Relaxed structures: FeIrO4

In FeIrO4, one Fe atom in 4 was replaced by Mn, Co or Ga. All runs used one cell of 24 atoms, in which the atoms and the lattice relaxed.

FeIrO4 (I41md), spin-polarized, relaxed in r2SCAN:
{"group": "I4_1md", "cell": {"a": 6.211, "c": 6.031}, "sites": [["Fe", "4a", 0, 0, 0.2586], ["Ir", "4a", 0, 0, 0.7585], ["O", "8b", 0, 0.3042, 0.268], ["O", "8b", 0, 0.3084, 0.7507]]}

Mn substituting for Fe in FeIrO4 (I41md), 1 in 4, spin-polarized, relaxed in r2SCAN (doubtful: the cells may be in different spin or electronic states, so their differences needn't come from the stated change):
24
Lattice="0 0 -6.0463 6.277 0 0 0 -6.2789 0" pbc="T T T"
O 1.223 -3.139 -4.648
Fe 3.138 -3.139 -4.586
O 5.054 -3.139 -4.648
Ir 0 0 -4.602
O 1.895 0 -4.585
O 4.382 0 -4.585
O 3.138 -4.322 -3.154
O 3.138 -1.956 -3.154
Ir 0 -3.139 -3.087
O 0 -5.067 -3.039
O 0 -1.212 -3.039
Fe 3.138 0 -3.027
Ir 3.138 -3.139 -1.574
O 1.864 0 -1.559
O 4.413 0 -1.559
O 1.208 -3.139 -1.53
O 5.069 -3.139 -1.53
Mn 0 0 -1.519
O 0 -5.021 -0.103
Fe 0 -3.139 -0.056
O 0 -1.258 -0.103
O 3.138 -4.347 -0.008
O 3.138 -1.931 -0.008
Ir 3.138 0 -0.038

Mn substituting for Fe in FeIrO4 (I41md), 1 in 4, spin-polarized, relaxed in PBEsol:
24
Lattice="0 0 -5.9936 6.2043 0 0 0 -6.2146 0" pbc="T T T"
O 1.21 -3.107 -4.602
O 4.994 -3.107 -4.602
Ir 0 0 -4.551
Fe 3.102 -3.107 -4.548
O 1.916 0 -4.498
O 4.289 0 -4.498
O 3.102 -4.318 -3.107
Ir 0 -3.107 -3.055
O 3.102 -1.897 -3.107
O 0 -5.024 -2.997
O 0 -1.19 -2.997
Fe 3.102 0 -3.049
Ir 3.102 -3.107 -1.557
O 1.903 0 -1.608
O 4.301 0 -1.608
O 1.186 -3.107 -1.505
O 5.019 -3.107 -1.505
Mn 0 0 -1.528
O 0 -4.982 -0.111
O 0 -1.232 -0.111
Ir 3.102 0 -0.053
O 3.102 -4.295 -0.005
Fe 0 -3.107 -0.047
O 3.102 -1.919 -0.005

Mn substituting for Fe in FeIrO4 (I41md), 1 in 4, spin-polarized, relaxed in r2SCAN+rVV10 (doubtful):
24
Lattice="0 0 -6.1122 6.2962 0 0 0 -6.3422 0" pbc="T T T"
Fe 0 -3.171 -6.111
Ir 0 0 -4.668
O 1.905 0 -4.661
O 4.391 0 -4.661
O 1.282 -3.171 -4.63
Fe 3.148 -3.171 -4.587
O 5.014 -3.171 -4.63
O 0 -5.117 -3.083
O 3.148 -4.414 -3.114
Ir 0 -3.171 -3.11
O 3.148 -1.929 -3.114
O 0 -1.225 -3.083
Fe 3.148 0 -3.049
O 1.243 -3.171 -1.593
Ir 3.148 -3.171 -1.606
O 5.053 -3.171 -1.593
O 1.865 0 -1.575
O 4.432 0 -1.575
Mn 0 0 -1.541
O 0 -5.136 -0.124
O 3.148 -4.421 -0.076
O 3.148 -1.921 -0.076
O 0 -1.207 -0.124
Ir 3.148 0 -0.071

Co substituting for Fe in FeIrO4 (I41md), 1 in 4, spin-polarized, relaxed in r2SCAN:
24
Lattice="0 0 -6.0168 6.2193 0 0 0 -6.2007 0" pbc="T T T"
O 1.219 -3.1 -4.619
Fe 3.11 -3.1 -4.561
O 5 -3.1 -4.619
Ir 0 0 -4.568
O 1.914 0 -4.52
O 4.305 0 -4.52
O 3.11 -4.314 -3.117
Ir 0 -3.1 -3.059
O 3.11 -1.886 -3.117
O 0 -5.004 -3.022
O 0 -1.196 -3.022
Fe 3.11 0 -3.048
Ir 3.11 -3.1 -1.556
Co 0 0 -1.565
O 1.905 0 -1.611
O 4.314 0 -1.611
O 1.193 -3.1 -1.508
O 5.026 -3.1 -1.508
O 0 -4.979 -0.101
O 0 -1.222 -0.101
Ir 3.11 0 -0.055
O 3.11 -4.289 -0.004
Fe 0 -3.1 -0.049
O 3.11 -1.912 -0.004

Co substituting for Fe in FeIrO4 (I41md), 1 in 4, spin-polarized, relaxed in PBEsol:
24
Lattice="0 0 -5.9911 6.193 0 0 0 -6.1839 0" pbc="T T T"
O 1.209 -3.092 -4.599
O 4.984 -3.092 -4.599
Ir 0 0 -4.552
Fe 3.097 -3.092 -4.541
O 1.911 0 -4.498
O 4.282 0 -4.498
O 3.097 -4.297 -3.104
O 3.097 -1.887 -3.104
O 0 -4.997 -3.009
Ir 0 -3.092 -3.049
O 0 -1.187 -3.009
Fe 3.097 0 -3.041
Ir 3.097 -3.092 -1.553
Co 0 0 -1.554
O 1.899 0 -1.605
O 4.294 0 -1.605
O 1.183 -3.092 -1.499
O 5.01 -3.092 -1.499
O 0 -4.971 -0.099
Fe 0 -3.092 -0.052
O 0 -1.213 -0.099
Ir 3.097 0 -0.056
O 3.097 -4.272 -0.002
O 3.097 -1.912 -0.002

Co substituting for Fe in FeIrO4 (I41md), 1 in 4, spin-polarized, relaxed in r2SCAN+rVV10 (doubtful: the cells may be in different spin or electronic states, so their differences needn't come from the stated change):
24
Lattice="0 0 -6.0285 6.2452 0 0 0 -6.2274 0" pbc="T T T"
O 1.182 -3.114 -4.646
O 5.063 -3.114 -4.646
Ir 0 0 -4.586
Fe 3.123 -3.114 -4.508
O 1.92 0 -4.542
O 4.325 0 -4.542
O 3.123 -4.396 -3.064
Ir 0 -3.114 -3.074
O 3.123 -1.831 -3.064
O 0 -5.024 -3.037
O 0 -1.203 -3.037
Fe 3.123 0 -3.04
Co 0 0 -1.572
O 1.905 0 -1.609
O 4.34 0 -1.609
O 1.199 -3.114 -1.513
Ir 3.123 -3.114 -1.549
O 5.046 -3.114 -1.513
O 0 -5.004 -0.107
O 0 -1.223 -0.107
Ir 3.123 0 -0.076
O 3.123 -4.34 -0.043
Fe 0 -3.114 -0.05
O 3.123 -1.888 -0.043

Ga substituting for Fe in FeIrO4 (I41md), 1 in 4, spin-polarized, relaxed in r2SCAN (doubtful: the cells may be in different spin or electronic states, so their differences needn't come from the stated change):
24
Lattice="0 0 -6.0808 6.2918 0 0 0 -6.2766 0" pbc="T T T"
O 1.229 -3.138 -4.666
O 5.063 -3.138 -4.666
Fe 3.146 -3.138 -4.615
Ir 0 0 -4.616
O 1.895 0 -4.618
O 4.397 0 -4.618
O 3.146 -4.317 -3.177
O 3.146 -1.96 -3.177
O 0 -5.051 -3.091
Ir 0 -3.138 -3.116
O 0 -1.225 -3.091
Fe 3.146 0 -3.058
Ir 3.146 -3.138 -1.589
O 1.914 0 -1.575
O 4.378 0 -1.575
O 1.209 -3.138 -1.544
O 5.083 -3.138 -1.544
Ga 0 0 -1.517
O 0 -4.996 -0.046
O 3.146 -4.348 -0.017
Fe 0 -3.138 -0.029
O 3.146 -1.929 -0.017
O 0 -1.281 -0.046
Ir 3.146 0 -0.048

Ga substituting for Fe in FeIrO4 (I41md), 1 in 4, spin-polarized, relaxed in PBEsol (doubtful):
24
Lattice="0 0 -6.0304 6.2302 0 0 0 -6.2283 0" pbc="T T T"
O 1.214 -3.114 -4.626
Fe 3.115 -3.114 -4.578
O 5.016 -3.114 -4.626
Ir 0 0 -4.566
O 1.924 0 -4.529
O 4.306 0 -4.529
O 0 -5.011 -3.057
O 3.115 -4.32 -3.129
Ir 0 -3.114 -3.088
O 3.115 -1.908 -3.129
O 0 -1.217 -3.057
Fe 3.115 0 -3.07
Ir 3.115 -3.114 -1.572
O 1.947 0 -1.637
O 4.283 0 -1.637
O 1.187 -3.114 -1.52
O 5.044 -3.114 -1.52
Ga 0 0 -1.517
Ir 3.115 0 -0.062
O 0 -4.972 -0.043
O 3.115 -4.306 -0.014
Fe 0 -3.114 -0.029
O 3.115 -1.922 -0.014
O 0 -1.256 -0.043

Ga substituting for Fe in FeIrO4 (I41md), 1 in 4, spin-polarized, relaxed in r2SCAN+rVV10 (doubtful):
24
Lattice="0 0 -6.1567 6.341 0 0 0 -6.2611 0" pbc="T T T"
Fe 0 -3.131 -6.155
O 1.234 -3.131 -4.675
O 5.107 -3.131 -4.675
Ir 0 0 -4.687
O 1.925 0 -4.703
O 4.415 0 -4.703
Fe 3.17 -3.131 -4.612
Ir 0 -3.131 -3.156
O 0 -5.043 -3.142
O 3.17 -4.413 -3.121
O 3.17 -1.848 -3.121
O 0 -1.218 -3.142
Fe 3.17 0 -3.087
O 1.241 -3.131 -1.611
Ir 3.17 -3.131 -1.608
O 5.1 -3.131 -1.611
Ga 0 0 -1.553
O 1.924 0 -1.596
O 4.417 0 -1.596
O 0 -5 -0.054
O 3.17 -4.358 -0.079
O 3.17 -1.903 -0.079
O 0 -1.261 -0.054
Ir 3.17 0 -0.09
